Relaxed point defects in TaN3MgHf (R3m)

Each is one defect in a periodic cell, named by the atoms that it adds and removes. Nearby atoms may have rearranged, and its site needn't be the most stable one. Unless it was free, the lattice is the bulk crystal's, which may come from another functional.

One interstitial H atom (HHf7Mg7N21Ta7), relaxed in r2SCAN with the lattice free:
43
Lattice="-7.7123 -2.6716 0 13.8822 -2.6716 0 23.137 -4.4527 8.0132" pbc="T T T"
Ta -3.087 -3.557 0.04
Ta 3.095 -3.553 0.04
Ta 9.258 -3.551 0.037
Ta 6.171 -3.544 0.04
Ta 0.004 -3.598 0.052
Ta -1.58 -0.857 0.052
Ta 1.586 -0.855 0.052
N 9.257 -5.337 1.348
N 4.631 -2.661 1.344
N 7.712 -2.657 1.348
N 10.805 -2.66 1.348
N 6.173 -5.318 1.353
N -1.551 -2.668 1.353
N 1.558 -2.667 1.353
Mg 1.553 -4.443 2.574
Mg 4.635 -4.434 2.576
Mg 7.713 -4.435 2.574
Mg 10.796 -4.447 2.574
Mg 13.885 -4.442 2.579
Mg 16.974 -4.449 2.576
Mg 20.047 -4.441 2.576
N 10.799 -6.224 4.025
N 13.893 -6.225 4.021
N 16.972 -6.224 4.025
N 20.055 -6.221 4.025
N 9.258 -3.551 4.004
N 12.337 -3.557 4.021
N 15.426 -3.543 4.021
Hf 20.051 -8.005 5.184
Hf 9.257 -5.328 5.183
Hf 12.346 -5.335 5.184
Hf 15.429 -5.328 5.184
Hf 18.513 -5.332 5.19
Hf 21.602 -5.334 5.183
Hf 24.679 -5.335 5.183
N 15.427 -7.086 6.612
N 18.508 -7.119 6.64
N 21.574 -7.128 6.612
N 24.707 -7.126 6.612
N 27.768 -7.113 6.633
N 30.85 -7.106 6.64
N 20.062 -4.443 6.64
H 23.14 -6.223 7.922
